Relaxed crystal structures

NaLiFe2Si4O12 (C2), relaxed in r2SCAN+U:
{"group": "C2", "cell": {"a": 9.671, "b": 8.758, "c": 5.304, "beta": 108.78}, "sites": [["Na", "2a", 0, -0.0004, 0], ["Li", "2b", 0, 0.4528, 0.5], ["Fe", "2a", 0, 0.6033, 0], ["Fe", "2b", 0, 0.8068, 0.5], ["Si", "4c", 0.2051, 0.2935, 0.9982], ["Si", "4c", 0.2067, 0.1147, 0.5013], ["O", "4c", 0.1147, 0.62, 0.3946], ["O", "4c", 0.1167, 0.7851, 0.8936], ["O", "4c", 0.1335, 0.4595, 0.9232], ["O", "4c", 0.14, 0.9462, 0.4406], ["O", "4c", 0.1461, 0.195, 0.722], ["O", "4c", 0.1462, 0.2101, 0.2208]]}

RbLiFe2Si4O12 (C2), relaxed in r2SCAN+U:
{"group": "C2", "cell": {"a": 9.727, "b": 9.027, "c": 5.354, "beta": 105.84}, "sites": [["Rb", "2a", 0, 0.0093, 0], ["Li", "2b", 0, 0.4537, 0.5], ["Fe", "2a", 0, 0.5941, 0], ["Fe", "2b", 0, 0.8059, 0.5], ["Si", "4c", 0.2136, 0.2923, 1.0373], ["Si", "4c", 0.2134, 0.1179, 0.539], ["O", "4c", 0.1111, 0.6208, 0.3825], ["O", "4c", 0.1131, 0.766, 0.8727], ["O", "4c", 0.1439, 0.4532, 0.9556], ["O", "4c", 0.1458, 0.9544, 0.4899], ["O", "4c", 0.1572, 0.1978, 0.7659], ["O", "4c", 0.1574, 0.2211, 0.2751]]}

NaLiFe2Sn4O12 (C2), relaxed in r2SCAN+U:
{"group": "C2", "cell": {"a": 11.452, "b": 8.62, "c": 5.82, "beta": 112.5}, "sites": [["Na", "2a", 0, 0.004, 0], ["Li", "2b", 0, 0.4073, 0.5], ["Fe", "2a", 0, 0.6236, 0], ["Fe", "2b", 0, 0.7732, 0.5], ["Sn", "4c", 0.2374, 0.3068, 1.0705], ["Sn", "4c", 0.2358, 0.1032, 0.5738], ["O", "4c", 0.0821, 0.5958, 0.3861], ["O", "4c", 0.0818, 0.7965, 0.8827], ["O", "4c", 0.1649, 0.5188, 1.048], ["O", "4c", 0.1571, 0.8931, 0.5432], ["O", "4c", 0.1504, 0.261, 0.7064], ["O", "4c", 0.1558, 0.1571, 0.2153]]}

NaLiFe2Sn4O12 (C2), relaxed in HSE06:
{"group": "C2", "cell": {"a": 11.394, "b": 8.676, "c": 5.818, "beta": 112.47}, "sites": [["Na", "2a", 0, 0.0025, 0], ["Li", "2b", 0, 0.4103, 0.5], ["Fe", "2a", 0, 0.6236, 0], ["Fe", "2b", 0, 0.7737, 0.5], ["Sn", "4c", 0.2367, 0.3068, 0.0719], ["Sn", "4c", 0.2352, 0.1026, 0.575], ["O", "4c", 0.0829, 0.599, 0.3867], ["O", "4c", 0.0828, 0.7937, 0.8833], ["O", "4c", 0.1628, 0.5153, 0.05], ["O", "4c", 0.1554, 0.8959, 0.546], ["O", "4c", 0.1518, 0.2601, 0.7088], ["O", "4c", 0.1567, 0.1572, 0.2174]]}

NaCaFe2Si4O12 (P1), relaxed in r2SCAN+U:
{"group": "P1", "cell": {"a": 5.29, "b": 6.563, "c": 6.64, "alpha": 84.57, "beta": 77.97, "gamma": 77.97}, "sites": [["Na", "1a", 0, 0, 0], ["Ca", "1a", 0.5083, 0.6037, 0.4039], ["Fe", "1a", 0.0055, 0.3942, 0.6105], ["Fe", "1a", 0.4985, 0.201, 0.8029], ["Si", "1a", 0.0196, 0.4977, 0.082], ["Si", "1a", 0.4925, 0.1039, 0.319], ["Si", "1a", 0.5122, 0.6819, 0.9019], ["Si", "1a", 0.9841, 0.9232, 0.5038], ["O", "1a", 0.0701, 0.6896, 0.5907], ["O", "1a", 0.1215, 0.3299, 0.906], ["O", "1a", 0.248, 0.6396, 0.0738], ["O", "1a", 0.2589, 0.9656, 0.3432], ["O", "1a", 0.413, 0.2689, 0.4981], ["O", "1a", 0.4399, 0.9153, 0.8074], ["O", "1a", 0.5651, 0.1924, 0.0861], ["O", "1a", 0.5905, 0.5021, 0.7374], ["O", "1a", 0.7474, 0.6625, 0.0357], ["O", "1a", 0.7561, 0.93, 0.3641], ["O", "1a", 0.8844, 0.1027, 0.6693], ["O", "1a", 0.9299, 0.4105, 0.3112]]}

KLiFe2Si4O12 (C2), relaxed in r2SCAN+U:
{"group": "C2", "cell": {"a": 9.685, "b": 8.933, "c": 5.323, "beta": 106.67}, "sites": [["K", "2a", 0, 0.01, 0], ["Li", "2b", 0, 0.4535, 0.5], ["Fe", "2a", 0, 0.5977, 0], ["Fe", "2b", 0, 0.8072, 0.5], ["Si", "4c", 0.2106, 0.2932, 1.0241], ["Si", "4c", 0.2111, 0.1171, 0.527], ["O", "4c", 0.1122, 0.6212, 0.3859], ["O", "4c", 0.1141, 0.7736, 0.8807], ["O", "4c", 0.14, 0.4554, 0.9406], ["O", "4c", 0.1446, 0.9517, 0.4708], ["O", "4c", 0.1525, 0.1935, 0.755], ["O", "4c", 0.1537, 0.2202, 0.2601]]}

RbFeSi2O6 (C2/c), relaxed in r2SCAN+U:
{"group": "C2/c", "cell": {"a": 9.847, "b": 9.236, "c": 5.411, "beta": 104.22}, "sites": [["Rb", "4e", 0, 0.3033, 0.25], ["Fe", "4e", 0, 0.8946, 0.25], ["Si", "8f", 0.2829, 0.0853, 0.1861], ["O", "8f", 0.1128, 0.0598, 0.1117], ["O", "8f", 0.3517, 0.2439, 0.2441], ["O", "8f", 0.3386, 0.0072, 0.9553]]}
